Relaxed surfaces of ZnGaScO4 (Imma)

Miller indices refer to the conventional cell with roughly a = 6.1 Å, b = 6.0 Å, c = 8.5 Å. A slab's termination, or an adsorbate's site, needn't be the most stable one. Unless it was free, the lattice is the bulk crystal's, which may come from another functional.

A (110) slab (12 Ga, 48 O, 12 Sc and 12 Zn atoms), relaxed in r2SCAN:
84
Lattice="8.5102 0 0 0 8.5465 0 0 0 27.7157" pbc="T T F"
Zn 2.472 0.299 8.349
O 6.581 1.944 8.413
O 2.305 6.414 8.375
O 0.081 0.089 8.5
O 1.932 2.129 8.51
Sc 2.092 4.339 8.511
Sc 6.494 8.485 8.51
O 4.113 4.369 8.563
O 6.1 6.481 8.553
Ga 4.208 6.272 8.745
O 4.284 8.325 8.65
Ga 8.429 2.054 8.78
O 0.106 3.967 8.759
Zn 5.408 3.153 9.386
Zn 0.992 7.255 9.644
O 6.338 8.366 10.545
O 2.046 4.164 10.565
Sc 6.407 6.233 10.551
O 2.282 8.539 10.615
O 0.097 2.119 10.714
Sc 2.226 2.124 10.666
Ga 0.014 4.133 10.687
O 6.519 4.179 10.716
O 4.302 6.456 10.68
Ga 4.365 8.466 10.689
O 4.291 1.894 10.774
O 8.483 6.136 10.806
Zn 7.433 0.91 11.777
Zn 3.199 5.204 11.775
O 2.29 1.921 12.716
O 8.504 4.23 12.697
O 6.519 6.177 12.697
Sc 2.135 8.379 12.728
O 4.254 8.513 12.678
Ga 4.293 1.966 12.803
Sc 6.393 4.099 12.778
Ga 8.496 6.24 12.813
O 6.276 2.017 12.907
O 4.292 3.979 12.911
O 2 6.318 12.851
O 0.044 8.248 12.904
Zn 5.373 7.283 13.843
Zn 1.118 3.026 13.873
O 4.299 2.062 14.812
O 0.037 6.33 14.804
O 2.021 8.293 14.808
O 6.255 3.992 14.865
Ga 4.241 4.07 14.903
Sc 2.138 6.211 14.937
Ga 0.038 8.344 14.913
O 8.509 1.797 15.038
Sc 6.39 1.93 14.988
O 2.264 4.132 15.019
O 4.248 6.079 15.018
O 6.545 8.388 15
Zn 3.178 0.854 15.939
Zn 7.454 5.106 15.94
O 4.228 4.174 16.91
O 0.036 8.416 16.942
Ga 0.11 1.844 17.027
O 0.046 3.854 17.036
O 2.264 6.13 17
Ga 4.269 6.176 17.029
O 4.352 8.19 17.002
Sc 6.481 8.185 17.049
O 6.537 1.771 17.101
O 2.083 1.944 17.17
Sc 2.152 4.077 17.165
O 6.301 6.146 17.151
Zn 5.247 3.055 18.072
Zn 1.153 7.157 18.33
Ga 4.174 8.256 18.936
Ga 8.463 4.037 18.971
O 4.361 6.342 18.957
O 0.029 1.984 19.065
O 4.336 1.674 19.216
Sc 2.239 1.825 19.206
O 1.845 3.828 19.163
O 8.368 5.941 19.153
Sc 6.347 5.971 19.204
O 6.187 8.181 19.206
O 6.56 3.896 19.341
O 2.326 8.366 19.303
Zn 6.727 1.464 19.367

A (110) slab (6 Ga, 24 O, 6 Sc and 6 Zn atoms), relaxed in r2SCAN with the first 14 atoms held:
42
Lattice="6.0305 0 0 0.0257 6.0304 0 0 0 26.7659" pbc="T T F"
O 1.563 1.59 11.722
Ga 0.151 0.151 11.84
O 4.813 1.613 11.777
Sc 0.164 3.166 11.84
O 1.546 4.719 11.903
O 4.796 4.742 11.958
Zn 3.207 1.662 12.908
O 0.12 0.086 13.858
O 0.157 3.336 13.913
O 3.249 0.056 14.039
Sc 1.716 4.711 13.976
Ga 4.731 4.711 13.976
O 3.286 3.306 14.094
Zn 0.199 1.73 15.044
Sc 3.021 0.086 7.528
O 1.758 4.566 7.478
O 4.292 1.74 7.583
O 4.398 4.604 7.647
O 1.76 1.731 7.795
Ga 3.053 3.222 7.798
Zn 0.109 4.513 8.441
Sc 4.722 1.608 9.54
O 3.111 0.259 9.628
Ga 1.653 1.604 9.695
O 0.192 3.027 9.822
O 3.11 3.007 9.767
O 0.21 0.215 9.877
Zn 3.166 4.697 10.679
Sc 3.293 0.262 16.031
Ga 3.283 3.22 16.026
O 4.633 4.669 16.051
O 1.882 1.814 16.168
O 1.941 4.718 16.242
O 4.666 1.802 16.296
Zn 0.147 4.72 17.217
Ga 1.687 1.775 18.078
O 3.179 3.073 18.248
O 0.355 0.383 18.315
O 3.174 0.473 18.313
Sc 4.879 1.778 18.303
O 0.371 3.134 18.431
Zn 2.446 4.786 18.498

A (001) slab (12 Ga, 48 O, 12 Sc and 12 Zn atoms), relaxed in r2SCAN with the first 30 atoms held:
84
Lattice="8.5465 0 0 0.2134 8.5438 0 0 0 27.6653" pbc="T T F"
Zn 1.148 3.204 11.705
Zn 5.528 7.476 11.705
O 6.402 2.199 12.622
O 4.442 4.209 12.622
O 2.235 6.471 12.622
O 0.275 8.481 12.622
Sc 2.137 0 12.748
Sc 4.327 2.136 12.748
Sc 6.517 4.272 12.748
Sc 0.16 6.408 12.748
O 4.212 0.063 12.873
O 2.252 2.073 12.873
O 8.591 4.335 12.873
O 6.632 6.345 12.873
Zn 7.505 1.068 13.79
Zn 3.338 5.34 13.79
Ga 4.273 0 14.875
O 2.258 0.118 14.851
O 4.205 2.018 14.851
Ga 2.19 2.136 14.875
O 0.174 2.254 14.899
O 2.122 4.154 14.899
Ga 0.107 4.272 14.875
O 6.638 4.39 14.851
O 8.585 6.29 14.851
Ga 6.57 6.408 14.875
O 4.554 6.526 14.899
O 6.502 8.426 14.899
Zn 5.422 3.204 15.96
Zn 1.255 7.476 15.96
Zn 1.255 7.476 8.224
O 8.373 0.179 8.399
O 2.031 2.166 8.415
O 0.266 4.242 8.415
O 2.471 6.229 8.399
O 6.544 6.568 8.415
O 4.513 8.384 8.415
Sc 6.262 0.056 8.562
Sc 8.548 2.285 8.562
Sc 2.295 4.123 8.562
Sc 4.581 6.352 8.562
O 6.55 2.047 8.682
O 4.293 4.361 8.682
Zn 3.261 1.097 9.422
Zn 7.582 5.311 9.422
O 6.541 0.107 10.616
O 8.49 2.008 10.617
Ga 6.432 2.167 10.586
Ga 4.411 4.241 10.586
O 2.353 4.4 10.617
O 4.302 6.301 10.616
O 0.323 6.566 10.584
O 2.188 8.386 10.584
Ga 8.507 0.04 10.677
O 4.431 2.239 10.664
O 6.412 4.169 10.664
Ga 2.336 6.368 10.677
O 2.121 2.205 16.928
O 0.176 4.203 16.928
O 6.518 6.462 16.917
O 4.538 8.49 16.917
Sc 8.585 2.123 16.95
Sc 2.258 4.285 16.95
O 8.484 0.07 17.059
O 6.532 2.071 17.061
O 4.311 4.336 17.061
O 2.36 6.338 17.059
Sc 4.455 6.428 17.062
Sc 6.602 8.524 17.062
Zn 3.243 1.057 18.197
Zn 7.6 5.351 18.197
Ga 6.355 2.17 19.008
Ga 4.488 4.238 19.008
Ga 2.266 6.517 19.007
Ga 0.244 8.435 19.007
O 6.688 0.271 19.108
O 4.155 6.137 19.108
O 8.456 1.997 19.175
O 4.45 2.329 19.187
O 6.393 4.079 19.187
O 2.387 4.411 19.175
O 0.357 6.526 19.185
O 2.153 8.426 19.185
Zn 1.148 3.204 19.552

A (211) slab (8 Ga, 32 O, 8 Sc and 8 Zn atoms), relaxed in r2SCAN with the first 22 atoms held:
56
Lattice="6.0305 0 0 -2.9781 9.9356 0 0 0 25.212" pbc="T T F"
Sc 1.615 4.014 10.768
Ga 0.126 8.982 10.768
Sc 3.141 8.982 10.768
Zn -1.373 5.831 11.085
O 1.571 7.663 11.265
O -1.331 7.768 11.416
O 2.996 2.639 11.493
O 0.216 2.642 11.552
Ga 1.627 1.292 12.064
O -2.719 9.88 12.636
O 0.061 9.878 12.576
O 1.607 4.752 12.712
O -1.294 4.857 12.863
Zn 1.65 6.688 13.043
Ga 0.151 3.538 13.361
Sc 3.166 3.538 13.361
Sc -1.338 8.505 13.361
Zn 4.683 0.387 13.678
O 1.596 2.218 13.858
O 4.725 2.323 14.009
O 0.044 7.13 14.086
O 3.294 7.133 14.145
O 3.009 0.519 7.31
O -1.481 5.609 7.469
O 1.697 5.682 7.798
Sc 0.049 4.486 8.14
Sc 1.374 9.456 8.114
Ga 3.182 4.569 8.326
Zn -1.468 7.309 8.26
Zn 2.194 1.436 8.689
O 4.525 3.249 8.74
O 1.675 3.245 8.754
O 2.946 8.133 8.792
O 0.192 8.024 8.951
Ga 1.605 6.709 9.461
O 4.537 0.278 9.975
O 0.203 5.359 9.99
O 3.02 5.437 10.069
O 1.683 0.351 10.254
Zn 4.637 2.259 10.468
Ga -1.367 5.829 14.686
O 0.037 4.444 15.113
O 3.342 4.384 15.247
O -1.276 9.247 15.299
O 1.729 9.295 15.302
Zn 1.861 1.201 15.746
Zn 1.68 5.116 15.806
Sc 4.759 3.005 15.991
Sc 0.241 7.96 15.979
Ga 3.22 7.905 16.235
O -1.34 6.728 16.378
O 0.241 1.872 16.559
O 1.724 6.774 16.573
O 3.567 1.552 16.691
Ga 5.102 0.442 16.844
O 2.903 9.023 17.684

A (013) slab (16 Ga, 64 O, 16 Sc and 16 Zn atoms), relaxed in r2SCAN:
112
Lattice="10.3723 0 0 3.6089 11.6922 0 0 0 25.1479" pbc="T T F"
O 4.511 0.039 7.98
O 9.635 0.191 8.02
O 4.17 3.47 7.989
O 11.864 5.975 8.017
O 5.1 6.483 8.01
O 7.306 9.125 7.983
Ga 6.623 10.777 8.11
O 10.637 3.238 8.292
O 12.392 8.857 8.352
Zn 7.965 0.738 8.688
Sc 2.082 4.141 8.725
Zn 10.202 6.511 8.665
Sc 3.037 7.076 8.732
Ga 8.921 10.012 8.728
Ga 5.038 4.843 8.783
Sc 0.634 1.412 8.862
Sc 3.384 10.149 8.865
Zn 4.252 1.818 8.985
Zn 6.135 7.78 9
O 5.255 11.186 9.133
O 9.742 8.366 9.307
O 10.5 10.924 9.286
O 7.981 2.484 9.353
O 8.881 5.367 9.369
O 2.399 2.216 9.573
O 4.372 8.494 9.613
Ga 9.536 3.637 9.826
O 3.414 5.338 9.757
Ga 11.427 9.139 10.016
O 6.022 4.564 10.41
O 8 10.321 10.47
O 11.277 4.33 10.639
O 5.188 1.552 10.682
O 10.391 1.712 10.731
O 7.009 7.514 10.726
O 12.328 7.549 10.696
O 13.005 10.246 10.732
Sc 6.902 2.701 11.021
Sc 7.796 5.633 11.031
Zn 6.179 10.888 11.082
Sc 9.642 11.434 11.218
Sc 8.738 8.481 11.258
Ga 1.654 2.681 11.356
Ga 3.557 8.485 11.385
Zn 4.261 5.071 11.451
Zn 9.438 0.312 11.736
O 8.527 3.814 11.685
Zn 11.36 6.039 11.707
O 10.446 9.572 11.694
O 7.583 0.87 11.929
O 9.463 6.695 11.942
O 2.591 0.908 12.035
O 3.362 3.488 12.113
O 4.459 6.87 12.145
O 5.24 9.469 12.067
Ga 4.281 1.834 12.533
Ga 6.136 7.756 12.615
O 5.958 2.721 13.002
O 7.055 6.103 13.035
O 5.177 0.122 13.081
O 7.826 8.683 13.113
O 0.954 2.896 13.206
O 2.834 8.721 13.219
Zn 9.429 3.552 13.441
Zn 11.351 9.279 13.412
O 10.343 0.019 13.454
O 1.89 5.777 13.463
Zn 6.156 4.52 13.697
Ga 6.86 1.105 13.763
Ga 8.763 6.91 13.792
Sc 1.679 1.11 13.89
Sc 4.384 9.849 13.93
Sc 2.621 3.958 14.117
Sc 3.516 6.89 14.127
Zn 7.847 10.395 14.066
O 3.408 2.077 14.422
O 10.399 7.879 14.417
O 11.394 11.037 14.416
O 8.461 2.042 14.452
O 9.512 5.261 14.509
O 5.229 8.039 14.466
O 4.395 5.027 14.738
O 6.026 10.962 14.678
Ga 9.362 0.452 15.132
Ga 11.253 5.954 15.322
O 7.003 4.253 15.391
O 6.045 1.097 15.535
O 8.018 7.374 15.575
O 0.675 1.225 15.841
O 1.536 4.224 15.779
O 2.436 7.107 15.795
O 3.526 10.359 15.862
O 8.771 10.097 16.015
Zn 4.282 1.811 16.148
Zn 6.165 7.773 16.163
Sc 9.783 8.179 16.286
Sc 10.642 11.134 16.283
Sc 7.38 2.515 16.416
Ga 5.379 4.748 16.364
Sc 8.335 5.449 16.423
Ga 5.105 11.271 16.42
Zn 10.587 3.08 16.483
Zn 12.824 8.853 16.46
O 8.398 0.734 16.796
O 10.152 6.353 16.856
Ga 7.403 10.506 17.038
O 5.317 3.108 17.138
O 8.925 3.616 17.131
O 11.154 9.4 17.128
O 3.111 0.466 17.165
O 6.247 6.121 17.159
O 5.906 9.552 17.168
